Relaxed crystal structures

Mg2ZrRh3 (P-3m1), relaxed in r2SCAN:
{"group": "P-3m1", "cell": {"a": 4.471, "c": 10.887}, "sites": [["Mg", "1a", 0, 0, 0], ["Mg", "1b", 0, 0, 0.5], ["Mg", "2d", "1/3", "2/3", 0.1579], ["Zr", "2d", "1/3", "2/3", 0.6715], ["Rh", "2c", 0, 0, 0.2487], ["Rh", "2d", "1/3", "2/3", 0.4161], ["Rh", "2d", "1/3", "2/3", 0.9143]]}

YZr2Ru3 (P4/mmm), relaxed in r2SCAN:
{"group": "P4/mmm", "cell": {"a": 3.291, "c": 10.005}, "sites": [["Y", "1a", 0, 0, 0], ["Zr", "2g", 0, 0, 0.3356], ["Ru", "1d", 0.5, 0.5, 0.5], ["Ru", "2h", 0.5, 0.5, 0.184]]}

Zr4Cu3 (I4/mmm), no spin, relaxed in r2SCAN:
{"group": "I4/mmm", "cell": {"a": 3.221, "c": 24.473}, "sites": [["Zr", "4e", 0, 0, 0.4327], ["Zr", "4e", 0, 0, 0.2945], ["Cu", "2a", 0, 0, 0], ["Cu", "4e", 0, 0, 0.1351]]}
